Relaxed surfaces of ReAu11Sc6Sn12Mg6 (Pm)

Miller indices refer to the conventional cell with roughly a = 9.2 Å, b = 13.7 Å, c = 6.4 Å, beta = 89.9°. A slab's termination, or an adsorbate's site, needn't be the most stable one. Unless it was free, the lattice is the bulk crystal's, which may come from another functional.

A (100) slab with H added as an adsorbate (Au11HMg6ReSc6Sn12), relaxed in RPBE with the first 18 atoms held:
37
Lattice="6.5293 0 0 0 13.9729 0 0 0 21.9978" pbc="T T F"
Sn 4.597 6.986 5.937
Sn 4.638 2.35 5.957
Sn 4.638 11.622 5.957
Au 6.262 0 6.215
Au 6.294 4.679 6.239
Au 6.294 9.294 6.239
Mg 1.353 6.986 6.461
Mg 1.27 2.308 6.58
Mg 1.27 11.665 6.58
Au 3.262 2.341 8.533
Au 3.26 6.986 8.545
Au 3.262 11.632 8.533
Sc 4.935 0 8.603
Sc 4.905 4.646 8.572
Sn 1.625 4.662 8.572
Sn 1.625 9.311 8.572
Sc 4.905 9.326 8.572
Sn 1.595 0 8.709
Sn 5.019 2.265 10.702
Sn 4.924 6.964 10.85
Sn 5.031 11.709 10.832
Sc 1.714 2.302 10.941
Sc 1.633 6.966 10.912
Sc 1.634 11.675 10.893
Au 0.03 4.639 10.988
Au 0.056 9.295 10.968
Re 0.026 0.037 11.061
H 0.331 1.347 12.117
Mg 4.293 0.061 12.714
Mg 4.291 4.482 12.667
Mg 4.645 9.209 12.924
Au 3.053 6.926 13.21
Au 3.128 11.461 13.192
Sn 1.366 13.686 13.42
Au 2.726 2.266 13.523
Sn 1.293 4.721 13.577
Sn 1.405 9.232 13.566
